Relaxed structures: P63mc GaN(0001)B on P63/mmc MoSe2(0001)

4 cells of GaN(0001)B on 4 of MoSe2(0001), with [11-20] along [11-20]; the film is strained by +4.0% and +4.0% in the plane and −1.9% along its normal. The learned potential PET-MAD placed the film on the substrate, for up to three pairs of terminations. DFT then relaxed up to 6 Å on each side of the interface, with the rest of the substrate held and the rest of the film rigid, and the same atoms of each slab alone.

The interface (36 Ga, 16 Mo, 36 N and 32 Se atoms), relaxed in r2SCAN+rVV10:
120
Lattice="6.6199 0 0 -3.31 5.733 0 0 0 60.48" pbc="T T F"
Se 1.66 0.955 6.796
Se 4.97 0.955 6.796
Se 0.005 3.822 6.796
Se 3.315 3.822 6.796
Mo 0.003 1.91 8.45
Mo 3.313 1.91 8.45
Mo -1.652 4.777 8.45
Mo 1.658 4.777 8.45
Se 1.657 0.954 10.099
Se 4.967 0.954 10.099
Se 0.002 3.821 10.099
Se 3.312 3.821 10.099
Se 0 1.911 13.384
Se 3.31 1.911 13.384
Se -1.655 4.777 13.384
Se 1.655 4.777 13.384
Mo 1.655 0.956 15.043
Mo 4.965 0.956 15.043
Mo 0 3.822 15.043
Mo 3.31 3.822 15.043
Se 0 1.911 16.703
Se 3.31 1.911 16.703
Se -1.655 4.777 16.703
Se 1.655 4.777 16.703
Se 1.655 0.956 19.947
Se 4.965 0.956 19.947
Se 0 3.822 19.947
Se 3.31 3.822 19.947
Mo 0 1.911 21.606
Mo 3.31 1.911 21.606
Mo -1.655 4.777 21.606
Mo 1.655 4.777 21.606
Se 1.655 0.956 23.266
Se 4.965 0.956 23.266
Se 0 3.822 23.266
Se 3.31 3.822 23.266
Se -0.002 1.908 26.475
Se 3.315 1.909 26.477
Se -1.653 4.777 26.508
Se 1.657 4.781 26.475
Mo 1.655 0.995 28.14
Mo 4.968 0.954 28.146
Mo 0.039 3.8 28.14
Mo 3.276 3.802 28.14
Se -1.652 4.776 29.702
Se 0.002 1.91 29.821
Se 3.312 1.91 29.819
Se 1.657 4.777 29.821
Ga -1.656 4.774 32.163
N -1.657 3.009 33.087
N -3.184 5.655 33.087
N -0.129 5.656 33.087
N 1.653 2.862 33.197
Ga 4.963 0.951 33.452
Ga 1.653 1.075 33.794
Ga 0.106 3.756 33.794
Ga 3.201 3.756 33.794
N 4.963 0.951 35.505
N 1.653 0.954 35.727
N 0.001 3.816 35.727
N 3.305 3.816 35.727
Ga 3.318 0.002 36.231
Ga 6.608 0.002 36.231
Ga 4.963 2.85 36.231
Ga 1.653 2.862 36.28
N 1.653 2.862 38.202
N 4.963 2.862 38.202
N -0.002 5.728 38.202
N 3.308 5.728 38.202
Ga 1.653 0.951 38.784
Ga 4.963 0.951 38.784
Ga -0.002 3.817 38.784
Ga 3.308 3.817 38.784
N 1.654 0.949 40.744
N 4.964 0.949 40.744
N -0.001 3.816 40.744
N 3.309 3.816 40.744
Ga 1.654 2.86 41.325
Ga 4.964 2.86 41.325
Ga -0.001 5.726 41.325
Ga 3.309 5.726 41.325
N 1.653 2.862 43.287
N 4.963 2.862 43.287
N -0.002 5.728 43.287
N 3.308 5.728 43.287
Ga 1.653 0.951 43.869
Ga 4.963 0.951 43.869
Ga -0.002 3.817 43.869
Ga 3.308 3.817 43.869
N 1.654 0.949 45.83
N 4.964 0.949 45.83
N -0.001 3.816 45.83
N 3.309 3.816 45.83
Ga 1.654 2.86 46.411
Ga 4.964 2.86 46.411
Ga -0.001 5.726 46.411
Ga 3.309 5.726 46.411
N 1.653 2.862 48.373
N 4.963 2.862 48.373
N -0.002 5.728 48.373
N 3.308 5.728 48.373
Ga 1.653 0.951 48.955
Ga 4.963 0.951 48.955
Ga -0.002 3.817 48.955
Ga 3.308 3.817 48.955
N 1.654 0.949 50.891
N 4.964 0.957 50.917
N -0.008 3.811 50.916
N 3.316 3.812 50.916
Ga 4.963 2.861 51.407
Ga 0.039 0.018 51.53
Ga 3.27 0.016 51.529
Ga 1.655 2.815 51.528
N 1.654 2.923 53.453
N 4.964 2.86 53.473
N 0.052 5.695 53.454
N 3.252 5.694 53.455
Ga 4.962 0.888 53.688
Ga 0.052 3.847 53.689
Ga 3.255 3.847 53.688

The strained slab of P63mc GaN(0001)B alone (36 Ga and 36 N atoms), relaxed in r2SCAN+rVV10:
72
Lattice="6.6199 0 0 -3.31 5.733 0 0 0 34.56" pbc="T T F"
Ga -1.659 4.772 6.495
N -1.659 3.005 7.42
N -3.189 5.656 7.421
N -0.128 5.656 7.42
N 1.651 2.861 7.563
Ga 4.962 0.95 7.778
Ga 1.652 1.078 8.13
Ga 0.107 3.753 8.13
Ga 3.196 3.753 8.13
N 4.962 0.95 9.84
N 1.652 0.947 10.063
N -0.006 3.817 10.063
N 3.309 3.817 10.063
Ga 3.316 0 10.571
Ga 6.607 0 10.571
Ga 4.961 2.85 10.571
Ga 1.652 2.861 10.611
N 1.651 2.861 12.539
N 4.961 2.861 12.539
N -0.004 5.727 12.539
N 3.306 5.727 12.539
Ga 1.651 0.95 13.12
Ga 4.961 0.95 13.12
Ga -0.004 3.816 13.12
Ga 3.306 3.816 13.12
N 1.653 0.948 15.081
N 4.962 0.948 15.081
N -0.002 3.814 15.081
N 3.307 3.814 15.081
Ga 1.652 2.859 15.662
Ga 4.962 2.859 15.662
Ga -0.003 5.725 15.662
Ga 3.307 5.725 15.662
N 1.651 2.861 17.624
N 4.961 2.861 17.624
N -0.004 5.727 17.624
N 3.306 5.727 17.624
Ga 1.651 0.95 18.206
Ga 4.961 0.95 18.206
Ga -0.004 3.816 18.206
Ga 3.306 3.816 18.206
N 1.653 0.948 20.167
N 4.962 0.948 20.167
N -0.002 3.814 20.167
N 3.307 3.814 20.167
Ga 1.652 2.859 20.748
Ga 4.962 2.859 20.748
Ga -0.003 5.725 20.748
Ga 3.307 5.725 20.748
N 1.651 2.861 22.71
N 4.961 2.861 22.71
N -0.004 5.727 22.71
N 3.306 5.727 22.71
Ga 1.651 0.95 23.292
Ga 4.961 0.95 23.292
Ga -0.004 3.816 23.292
Ga 3.306 3.816 23.292
N 1.653 0.948 25.228
N 4.963 0.956 25.254
N -0.009 3.81 25.253
N 3.315 3.811 25.253
Ga 4.962 2.86 25.743
Ga 0.038 0.017 25.867
Ga 3.268 0.015 25.866
Ga 1.653 2.814 25.865
N 1.653 2.921 27.79
N 4.963 2.859 27.81
N 0.05 5.694 27.791
N 3.25 5.693 27.791
Ga 4.96 0.887 28.025
Ga 0.051 3.846 28.026
Ga 3.253 3.846 28.025

The interface (36 Ga, 16 Mo, 36 N and 32 Se atoms), relaxed in r2SCAN+rVV10:
120
Lattice="6.6199 0 0 -3.31 5.733 0 0 0 61.44" pbc="T T F"
Se 1.66 0.955 6.791
Se 4.97 0.955 6.791
Se 0.005 3.822 6.791
Se 3.315 3.822 6.791
Mo 0.003 1.91 8.445
Mo 3.313 1.91 8.445
Mo -1.652 4.777 8.445
Mo 1.658 4.777 8.445
Se 1.657 0.954 10.094
Se 4.967 0.954 10.094
Se 0.002 3.821 10.094
Se 3.312 3.821 10.094
Se 0 1.911 13.379
Se 3.31 1.911 13.379
Se -1.655 4.777 13.379
Se 1.655 4.777 13.379
Mo 1.655 0.956 15.039
Mo 4.965 0.956 15.039
Mo 0 3.822 15.039
Mo 3.31 3.822 15.039
Se 0 1.911 16.698
Se 3.31 1.911 16.698
Se -1.655 4.777 16.698
Se 1.655 4.777 16.698
Se 1.655 0.956 19.942
Se 4.965 0.956 19.942
Se 0 3.822 19.942
Se 3.31 3.822 19.942
Mo 0 1.911 21.602
Mo 3.31 1.911 21.602
Mo -1.655 4.777 21.602
Mo 1.655 4.777 21.602
Se 1.655 0.956 23.261
Se 4.965 0.956 23.261
Se 0 3.822 23.261
Se 3.31 3.822 23.261
Se 0 1.905 26.449
Se 3.293 1.905 26.449
Se -1.663 4.786 26.449
Se 1.646 4.777 26.434
Mo 1.647 0.954 28.126
Mo 4.956 0.951 28.094
Mo -0.006 3.823 28.094
Mo 3.298 3.823 28.094
Se 1.646 4.777 29.747
Se -0.027 1.92 29.752
Se 3.32 1.921 29.753
Se -1.664 4.755 29.752
N 1.638 2.892 32.582
N 0.008 5.716 32.58
N 3.269 5.715 32.582
Ga 1.638 4.775 33.039
Ga 0.222 1.77 33.071
Ga 3.055 1.77 33.07
Ga -1.672 5.049 33.07
N -0.038 1.921 35.008
N 3.313 1.92 35.007
N -1.672 4.75 35.007
N 1.638 4.774 35.05
Ga 1.638 2.895 35.576
Ga 4.947 2.864 35.586
Ga 0.011 5.714 35.575
Ga 3.266 5.714 35.575
N 1.637 2.864 37.538
N 4.947 2.864 37.538
N -0.018 5.73 37.538
N 3.292 5.73 37.538
Ga -0.018 1.908 38.119
Ga 3.292 1.908 38.119
Ga -1.673 4.775 38.119
Ga 1.637 4.775 38.119
N -0.019 1.91 40.081
N 3.291 1.91 40.081
N -1.674 4.777 40.081
N 1.636 4.777 40.081
Ga 1.636 2.866 40.663
Ga 4.946 2.866 40.663
Ga -0.019 5.732 40.663
Ga 3.291 5.732 40.663
N 1.637 2.864 42.624
N 4.947 2.864 42.624
N -0.018 5.73 42.624
N 3.292 5.73 42.624
Ga -0.018 1.908 43.205
Ga 3.292 1.908 43.205
Ga -1.673 4.775 43.205
Ga 1.637 4.775 43.205
N -0.019 1.91 45.167
N 3.291 1.91 45.167
N -1.674 4.777 45.167
N 1.636 4.777 45.167
Ga 1.636 2.866 45.749
Ga 4.946 2.866 45.749
Ga -0.019 5.732 45.749
Ga 3.291 5.732 45.749
N 1.637 2.864 47.709
N 4.947 2.864 47.709
N -0.018 5.73 47.709
N 3.292 5.73 47.709
Ga -0.018 1.908 48.291
Ga 3.292 1.908 48.291
Ga -1.673 4.775 48.291
Ga 1.637 4.775 48.291
N 1.629 4.766 50.24
N -0.065 1.891 50.265
N 3.372 1.937 50.268
N -1.691 4.75 50.26
Ga 3.265 0.03 50.733
Ga 6.601 0.002 50.71
Ga 1.65 2.8 50.749
Ga -1.659 2.894 50.979
N 0.03 5.692 52.635
N 3.175 5.66 52.632
N 1.624 2.867 52.762
N -1.486 2.965 52.991
Ga 1.571 4.72 52.962
Ga -0.002 1.782 53.272
Ga 2.74 1.485 53.618
Ga -1.676 4.823 53.589
N 1.529 0.65 54.715

The strained slab of P63mc GaN(0001)B alone (36 Ga and 36 N atoms), relaxed in r2SCAN+rVV10:
72
Lattice="6.6199 0 0 -3.31 5.733 0 0 0 35.84" pbc="T T F"
N 1.627 2.893 6.878
N -0.004 5.718 6.878
N 3.258 5.717 6.877
Ga 1.627 4.776 7.321
Ga 0.218 1.768 7.362
Ga 3.037 1.768 7.361
Ga -1.683 5.059 7.361
N -0.048 1.921 9.3
N 3.302 1.921 9.3
N -1.683 4.753 9.299
N 1.627 4.776 9.34
Ga 1.627 2.897 9.866
Ga 4.937 2.865 9.874
Ga 0 5.715 9.865
Ga 3.254 5.715 9.865
N 1.627 2.865 11.83
N 4.938 2.865 11.83
N -0.028 5.731 11.83
N 3.282 5.731 11.83
Ga -0.028 1.909 12.411
Ga 3.282 1.909 12.411
Ga -1.682 4.775 12.411
Ga 1.627 4.775 12.411
N -0.029 1.911 14.373
N 3.281 1.911 14.373
N -1.684 4.777 14.373
N 1.626 4.777 14.373
Ga 3.281 0 14.955
Ga 6.591 0 14.955
Ga 1.626 2.866 14.955
Ga 4.936 2.866 14.955
N 1.627 2.865 16.915
N 4.938 2.865 16.915
N -0.028 5.731 16.915
N 3.282 5.731 16.915
Ga -0.028 1.909 17.497
Ga 3.282 1.909 17.497
Ga -1.682 4.775 17.497
Ga 1.627 4.775 17.497
N -0.029 1.911 19.459
N 3.281 1.911 19.459
N -1.684 4.777 19.459
N 1.626 4.777 19.459
Ga 3.281 0 20.04
Ga 6.591 0 20.04
Ga 1.626 2.866 20.04
Ga 4.936 2.866 20.04
N 1.627 2.865 22.001
N 4.938 2.865 22.001
N -0.028 5.731 22.001
N 3.282 5.731 22.001
Ga -0.028 1.909 22.582
Ga 3.282 1.909 22.582
Ga -1.682 4.775 22.582
Ga 1.627 4.775 22.582
N 1.619 4.767 24.532
N -0.074 1.892 24.557
N 3.362 1.938 24.56
N -1.7 4.751 24.551
Ga 3.255 0.031 25.025
Ga 6.592 0.003 25.002
Ga 1.64 2.801 25.04
Ga -1.668 2.895 25.27
N 0.021 5.693 26.927
N 3.166 5.661 26.924
N 1.614 2.867 27.054
N -1.496 2.966 27.283
Ga 1.562 4.721 27.254
Ga -0.012 1.783 27.564
Ga 2.73 1.485 27.91
Ga -1.685 4.824 27.88
N 1.519 0.651 29.007
